Relaxed surfaces of La2Si3Ge (Imm2)

Miller indices refer to the conventional cell with roughly a = 4.3 Å, b = 4.3 Å, c = 14.0 Å. A slab's termination, or an adsorbate's site, needn't be the most stable one. Unless it was free, the lattice is the bulk crystal's, which may come from another functional.

A (112) slab (3 Ge, 6 La and 9 Si atoms), relaxed in RPBE with the first 10 atoms held:
18
Lattice="6.2007 0 0 -0.0545 7.7926 0 0 0 22.3128" pbc="T T F"
Si 4.568 1.588 6.594
Si 0.054 5.378 6.598
La 1.592 2.661 7.19
La 3.12 6.542 7.169
Ge 0.076 7.699 7.317
Si 4.639 3.774 7.465
Si 3.155 4.177 9.414
Si 1.632 0.372 9.454
La 4.732 1.462 9.926
La 0.055 5.319 9.909
Si 1.595 2.551 10.397
Ge 3.22 6.432 10.397
Si 0.145 2.976 12.36
Si 4.682 6.894 12.488
La 1.663 0.251 12.65
La 3.212 4.107 12.646
Si 4.712 1.342 13.202
Ge 0.149 5.201 13.385

A (112) slab with N added as an adsorbate (3 Ge, 6 La, 1 N and 9 Si atoms), relaxed in RPBE with the first 10 atoms held:
19
Lattice="6.2007 0 0 -0.0545 7.7926 0 0 0 22.3128" pbc="T T F"
Ge 0.136 5.204 6.434
Si 4.717 1.345 6.61
La 1.659 0.256 7.159
La 3.21 4.113 7.167
Si 4.678 6.905 7.356
Si 0.147 2.981 7.465
Si 1.632 2.552 9.414
Ge 3.155 6.439 9.418
La 4.732 1.462 9.887
La 0.055 5.319 9.904
Si 1.581 0.404 10.4
Si 3.142 4.206 10.422
Si 4.756 3.718 12.211
Ge 0.037 7.769 12.398
La 1.632 2.774 12.788
La 3.041 6.383 12.86
Si 4.577 1.599 13.213
Si 6.026 5.501 13.566
N 1.433 4.934 13.743

A (112) slab with N added as an adsorbate (3 Ge, 6 La, 1 N and 9 Si atoms), relaxed in RPBE with the first 10 atoms held:
19
Lattice="6.2007 0 0 -0.0545 7.7926 0 0 0 22.3128" pbc="T T F"
Si 4.568 1.588 6.594
Si 0.054 5.378 6.598
La 1.592 2.661 7.19
La 3.12 6.542 7.169
Ge 0.076 7.699 7.317
Si 4.639 3.774 7.465
Si 3.155 4.177 9.414
Si 1.632 0.372 9.454
La 4.732 1.462 9.926
La 0.055 5.319 9.909
Si 1.635 2.53 10.418
Ge 3.174 6.394 10.451
Si 0.059 3.041 12.223
Si 4.757 6.835 12.36
La 1.764 0.396 12.848
La 3.179 4 12.824
Ge 0.122 5.181 13.427
Si 4.967 1.214 13.473
N 3.387 1.849 13.723

A (112) slab (3 Ge, 6 La and 9 Si atoms), relaxed in RPBE with the first 10 atoms held:
18
Lattice="6.2007 0 0 -0.0545 7.7926 0 0 0 22.3128" pbc="T T F"
Ge 0.136 5.204 6.434
Si 4.717 1.345 6.61
La 1.659 0.256 7.159
La 3.21 4.113 7.167
Si 4.678 6.905 7.356
Si 0.147 2.981 7.465
Si 1.632 2.552 9.414
Ge 3.155 6.439 9.418
La 4.732 1.462 9.887
La 0.055 5.319 9.904
Si 1.546 0.369 10.372
Si 3.194 4.181 10.384
Si 4.633 3.783 12.364
Ge 0.063 7.716 12.543
La 1.587 2.675 12.619
La 3.106 6.551 12.643
Si 4.536 1.587 13.218
Si 0.062 5.379 13.213
